Relaxed structures from a DFT study of the ligand transfer F* + AlCl(CH3)2 → Cl* + AlF(CH3)2, which hands Cl to a top Hf atom (originally bonded to 5 F and 3 O; already with 2 Cl in place of as many F; already 2.8 Å from its original site) on fluorinated monoclinic HfO2(-111), with 18.3 F per nm²

They can include metastable forms and reference structures, such as a clean host or a free molecule. Learned potentials proposed many of the starting structures, and made any amorphous part.

A slab (AlC2Cl3F46H6Hf36O48), relaxed in r2SCAN+rVV10 with the first 48 atoms held:
142
Lattice="11.8704 0 0 -4.9449 11.0328 0 0 0 30" pbc="T T F"
F 9.338 1.95 6.002
F 3.736 5.632 6
F -1.868 9.308 6
F 6.496 1.331 6.55
F 0.893 5.012 6.549
F 7.156 8.689 6.55
F 2.478 2.904 6.79
F 8.741 6.584 6.793
F 3.136 10.257 6.793
F -0.059 2.375 6.91
F 6.208 6.051 6.912
F 0.603 9.726 6.913
F 7.902 3.656 7.112
F 2.297 7.333 7.113
F -3.308 11.009 7.113
F 10.588 0.273 7.436
F 4.982 3.952 7.436
F -0.624 7.63 7.437
O 4.238 0.622 7.831
Hf 9.644 2.478 7.787
O -1.368 4.301 7.831
Hf 4.039 6.155 7.787
O 4.898 7.978 7.832
Hf -1.566 9.832 7.787
Hf 6.326 0.195 8.047
Hf 0.721 3.875 8.045
Hf 6.986 7.552 8.046
Hf 3.796 2.488 8.232
Hf -1.809 6.166 8.234
Hf 4.457 9.844 8.233
F 8.348 0.873 8.5
F 2.743 4.551 8.499
F -2.862 8.229 8.502
Hf 0.484 0.349 8.714
Hf 6.749 4.027 8.713
Hf 1.143 7.705 8.713
F 1.806 2.053 8.871
O 5.873 2.157 8.941
F 8.072 5.729 8.873
O 0.267 5.835 8.941
F 2.467 9.407 8.875
O 6.533 9.512 8.942
O -0.677 2.062 9.205
O 5.588 5.74 9.205
O -0.017 9.419 9.206
O 8.494 3.226 9.455
O 2.889 6.904 9.455
O -2.716 10.583 9.456
O 3.792 2.901 10.196
O -1.783 6.598 10.163
O 4.482 10.294 10.16
O 6.583 0.212 10.474
O 0.994 3.84 10.49
O 7.275 7.562 10.469
O 0.219 0.27 10.795
O 6.479 3.933 10.826
O 0.863 7.615 10.813
Hf 5.485 1.989 11.11
Hf -0.079 5.646 11.102
Hf 6.135 9.329 11.095
Hf -0.287 2.3 11.244
O 4.875 7.762 11.193
O 4.198 0.43 11.319
O -1.382 4.088 11.315
Hf 5.978 5.996 11.294
Hf 0.389 9.669 11.296
Hf 8.532 3.501 11.528
Hf 2.929 7.128 11.513
Hf -2.677 10.854 11.489
O 9.639 1.701 11.582
O 4.049 5.334 11.553
O -1.567 9.065 11.586
Hf 8.364 0.107 11.709
Hf -2.851 7.475 11.682
Hf 2.742 3.795 11.792
O 8.047 5.565 11.977
O 2.432 9.207 11.953
O 1.743 1.825 12.074
O 7.213 1.893 12.326
O 1.661 5.573 12.252
O -3.964 9.29 12.279
O -1.175 6.537 12.62
O 5.123 10.197 12.641
O 4.438 2.843 12.731
F -0.276 2.533 13.329
O 6.011 6.288 13.346
O 0.512 10.017 13.342
O 3.43 7.492 13.518
O 8.578 3.683 13.602
O -2.323 10.945 13.794
O 3.085 11.004 13.814
O -3.225 7.326 13.851
O 2.319 3.628 13.976
F 0.848 7.454 13.964
Hf 7.728 5.452 14.103
Hf 2.249 9.087 14.078
Hf 1.369 1.675 14.25
O 0.19 0.032 14.302
F -0.019 4.993 14.293
F 6.278 3.805 14.354
Hf 7.755 2 14.496
Hf -3.535 9.321 14.46
Hf -1.153 6.847 14.58
F 6.29 8.654 14.643
Hf 5.165 10.805 14.641
F 5.623 1.389 14.725
Hf 4.304 3.31 14.694
O 9.635 1.627 14.992
O 3.952 5.233 14.986
Hf 1.816 5.506 15.031
Hf 4.846 7.049 15.019
O -1.496 8.8 14.951
Hf -0.587 10.615 15
F 3.987 9.195 15.307
F 3.241 1.656 15.354
F -2.479 5.573 15.428
F 6.67 6.05 15.718
F 1.136 9.597 15.708
F 2.607 7.24 15.781
F 0.703 2.202 15.931
F 0.169 6.519 16.103
F 7.836 3.096 16.196
F 7.664 0.672 16.258
F -3.711 9.536 16.333
F 5.008 3.188 16.618
F 1.919 4.498 16.601
F 5.294 10.956 16.695
F 4.966 7.446 16.867
F -0.796 10.835 16.866
Hf 9.128 1.594 17.447
Cl -1.442 3.501 17.646
H 6.622 5.467 18.276
Al 5.183 3.346 18.454
H 4.981 5.89 18.745
H 3.607 1.35 18.767
Cl 7.048 2.023 18.845
H 2.726 2.873 18.864
C 5.764 5.139 18.868
C 3.66 2.374 19.14
Cl 9.814 0.59 19.427
H 6.07 5.169 19.919
H 3.679 2.323 20.232

A slab (AlC2Cl3F46H6Hf36O48), relaxed in r2SCAN+rVV10 with the first 48 atoms held:
142
Lattice="11.8704 0 0 -4.9449 11.0328 0 0 0 30" pbc="T T F"
F 9.338 1.95 6.002
F 3.736 5.632 6
F -1.868 9.308 6
F 6.496 1.331 6.55
F 0.893 5.012 6.549
F 7.156 8.689 6.55
F 2.478 2.904 6.79
F 8.741 6.584 6.793
F 3.136 10.257 6.793
F -0.059 2.375 6.91
F 6.208 6.051 6.912
F 0.603 9.726 6.913
F 7.902 3.656 7.112
F 2.297 7.333 7.113
F -3.308 11.009 7.113
F 10.588 0.273 7.436
F 4.982 3.952 7.436
F -0.624 7.63 7.437
O 4.238 0.622 7.831
Hf 9.644 2.478 7.787
O -1.368 4.301 7.831
Hf 4.039 6.155 7.787
O 4.898 7.978 7.832
Hf -1.566 9.832 7.787
Hf 6.326 0.195 8.047
Hf 0.721 3.875 8.045
Hf 6.986 7.552 8.046
Hf 3.796 2.488 8.232
Hf -1.809 6.166 8.234
Hf 4.457 9.844 8.233
F 8.348 0.873 8.5
F 2.743 4.551 8.499
F -2.862 8.229 8.502
Hf 0.484 0.349 8.714
Hf 6.749 4.027 8.713
Hf 1.143 7.705 8.713
F 1.806 2.053 8.871
O 5.873 2.157 8.941
F 8.072 5.729 8.873
O 0.267 5.835 8.941
F 2.467 9.407 8.875
O 6.533 9.512 8.942
O -0.677 2.062 9.205
O 5.588 5.74 9.205
O -0.017 9.419 9.206
O 8.494 3.226 9.455
O 2.889 6.904 9.455
O -2.716 10.583 9.456
O 3.791 2.901 10.196
O -1.784 6.598 10.162
O 4.482 10.293 10.16
O 6.583 0.212 10.474
O 0.992 3.836 10.487
O 7.276 7.562 10.469
O 0.22 0.27 10.795
O 6.48 3.933 10.826
O 0.862 7.616 10.812
Hf 5.485 1.988 11.11
Hf -0.079 5.645 11.1
Hf 6.135 9.328 11.095
Hf -0.287 2.3 11.244
O 4.876 7.761 11.194
O 4.198 0.43 11.32
O -1.383 4.088 11.317
Hf 5.978 5.995 11.294
Hf 0.389 9.668 11.295
Hf 8.532 3.5 11.528
Hf 2.929 7.127 11.514
Hf -2.677 10.853 11.49
O 9.637 1.701 11.579
O 4.05 5.334 11.554
O -1.568 9.065 11.585
Hf 8.364 0.107 11.709
Hf -2.85 7.474 11.683
Hf 2.741 3.796 11.792
O 8.046 5.566 11.978
O 2.432 9.206 11.952
O 1.744 1.826 12.078
O 1.661 5.572 12.239
O 7.213 1.893 12.327
O -3.964 9.289 12.28
O -1.174 6.536 12.621
O 5.126 10.2 12.641
O 4.439 2.845 12.732
F -0.276 2.534 13.328
O 6.008 6.281 13.348
O 0.51 10.013 13.342
O 3.434 7.494 13.519
O 8.574 3.683 13.604
O -2.323 10.94 13.795
O 3.081 11 13.811
O -3.223 7.324 13.852
O 2.319 3.631 13.984
F 0.85 7.45 13.972
Hf 7.728 5.453 14.104
Hf 2.249 9.085 14.077
Hf 1.368 1.674 14.249
O 0.191 0.031 14.311
F -0.011 4.993 14.298
F 6.279 3.803 14.367
Hf 7.758 1.996 14.496
Hf -3.536 9.318 14.461
Hf -1.149 6.845 14.581
F 6.289 8.651 14.639
Hf 5.164 10.803 14.64
F 5.622 1.385 14.726
Hf 4.305 3.307 14.695
O 9.637 1.624 14.973
O 3.95 5.23 15.002
Hf 4.846 7.046 15.02
O -1.496 8.796 14.955
Hf -0.587 10.611 15
Hf 1.815 5.492 15.07
F 3.984 9.195 15.31
F 3.238 1.654 15.352
F -2.474 5.569 15.428
F 6.673 6.052 15.719
F 1.135 9.593 15.709
F 2.609 7.235 15.788
F 0.702 2.223 15.925
F 0.167 6.512 16.115
F 7.835 3.073 16.209
F 7.671 0.651 16.253
F -3.712 9.529 16.335
F 4.995 3.177 16.623
F 1.926 4.491 16.64
F 5.294 10.964 16.698
F 4.972 7.454 16.866
F -0.797 10.837 16.867
Hf 9.109 1.571 17.468
Cl -1.455 3.47 17.678
H 6.627 5.429 18.285
Al 5.161 3.327 18.459
H 3.555 1.352 18.735
H 4.987 5.874 18.736
Cl 7.011 1.984 18.845
H 2.705 2.889 18.904
C 5.76 5.115 18.87
C 3.635 2.361 19.144
Cl 9.766 0.541 19.443
H 6.059 5.147 19.923
H 3.673 2.268 20.233

A slab (AlC2Cl3F46H6Hf36O48), relaxed in r2SCAN+rVV10 with the first 48 atoms held:
142
Lattice="11.8704 0 0 -4.9449 11.0328 0 0 0 30" pbc="T T F"
F 9.338 1.95 6.002
F 3.736 5.632 6
F -1.868 9.308 6
F 6.496 1.331 6.55
F 0.893 5.012 6.549
F 7.156 8.689 6.55
F 2.478 2.904 6.79
F 8.741 6.584 6.793
F 3.136 10.257 6.793
F -0.059 2.375 6.91
F 6.208 6.051 6.912
F 0.603 9.726 6.913
F 7.902 3.656 7.112
F 2.297 7.333 7.113
F -3.308 11.009 7.113
F 10.588 0.273 7.436
F 4.982 3.952 7.436
F -0.624 7.63 7.437
O 4.238 0.622 7.831
Hf 9.644 2.478 7.787
O -1.368 4.301 7.831
Hf 4.039 6.155 7.787
O 4.898 7.978 7.832
Hf -1.566 9.832 7.787
Hf 6.326 0.195 8.047
Hf 0.721 3.875 8.045
Hf 6.986 7.552 8.046
Hf 3.796 2.488 8.232
Hf -1.809 6.166 8.234
Hf 4.457 9.844 8.233
F 8.348 0.873 8.5
F 2.743 4.551 8.499
F -2.862 8.229 8.502
Hf 0.484 0.349 8.714
Hf 6.749 4.027 8.713
Hf 1.143 7.705 8.713
F 1.806 2.053 8.871
O 5.873 2.157 8.941
F 8.072 5.729 8.873
O 0.267 5.835 8.941
F 2.467 9.407 8.875
O 6.533 9.512 8.942
O -0.677 2.062 9.205
O 5.588 5.74 9.205
O -0.017 9.419 9.206
O 8.494 3.226 9.455
O 2.889 6.904 9.455
O -2.716 10.583 9.456
O 3.789 2.906 10.198
O -1.783 6.592 10.164
O 4.483 10.296 10.161
O 6.583 0.216 10.482
O 0.996 3.842 10.501
O 7.278 7.56 10.46
O 0.217 0.268 10.796
O 6.483 3.935 10.825
O 0.864 7.614 10.811
Hf 5.467 1.998 11.124
Hf -0.071 5.645 11.105
Hf 6.14 9.326 11.087
Hf -0.284 2.302 11.244
O 4.879 7.763 11.175
O 4.196 0.425 11.318
O -1.383 4.09 11.315
Hf 5.977 5.995 11.284
Hf 0.388 9.669 11.301
Hf 8.537 3.502 11.525
Hf 2.93 7.133 11.506
Hf -2.678 10.848 11.491
O 9.635 1.699 11.58
O 4.053 5.344 11.554
O -1.57 9.06 11.578
Hf 8.359 0.104 11.704
Hf -2.849 7.471 11.68
Hf 2.756 3.795 11.818
O 8.036 5.57 11.987
O 2.429 9.211 11.953
O 1.745 1.822 12.071
O 7.214 1.893 12.333
O 1.672 5.581 12.259
O -3.97 9.277 12.276
O -1.175 6.535 12.62
O 5.119 10.187 12.647
O 4.441 2.849 12.733
F -0.273 2.536 13.321
O 0.506 9.989 13.347
O 5.999 6.294 13.351
O 3.491 7.554 13.493
O 8.574 3.688 13.599
O -2.325 10.927 13.769
O 3.083 11.004 13.823
O -3.227 7.322 13.855
O 2.292 3.617 14.002
F 0.858 7.446 13.961
Hf 7.73 5.455 14.112
Hf 2.24 9.092 14.089
Hf 1.38 1.665 14.233
O 0.183 0.024 14.265
F -0.034 4.985 14.296
F 6.3 3.789 14.383
Hf 7.708 2.004 14.462
Hf -3.526 9.321 14.457
Hf -1.149 6.852 14.579
Hf 5.176 10.783 14.622
F 5.613 1.355 14.652
F 6.289 8.66 14.696
Hf 4.307 3.313 14.77
O 9.635 1.629 14.926
O -1.491 8.796 14.94
O 3.922 5.259 14.951
Hf 4.831 7.036 14.962
Hf -0.593 10.626 15.019
Hf 1.791 5.47 15.068
F 3.225 1.612 15.333
F -2.475 5.574 15.431
F 4.002 9.211 15.358
F 6.652 6.074 15.715
F 2.602 7.253 15.724
F 1.157 9.652 15.717
F 0.649 2.161 15.903
F 0.172 6.512 16.108
F 7.623 0.867 16.24
F 8.056 3.206 16.195
F -3.672 9.637 16.312
F 4.986 3.137 16.535
F 1.922 4.468 16.631
F 10.315 0.076 16.724
F 4.895 7.347 16.918
F -0.856 10.779 16.873
Hf 9.337 1.836 17.159
Cl -1.148 3.58 17.766
H 2.793 9.44 17.933
H 1.995 7.92 18.34
C 2.795 8.604 18.641
Al 4.533 7.717 18.776
H 4.012 5.224 19.079
Cl 6.178 9.07 19.081
Cl 8.409 1.295 19.181
H 5.741 5.514 19.267
C 4.75 5.92 19.492
H 2.496 9.028 19.604
H 4.636 5.888 20.578
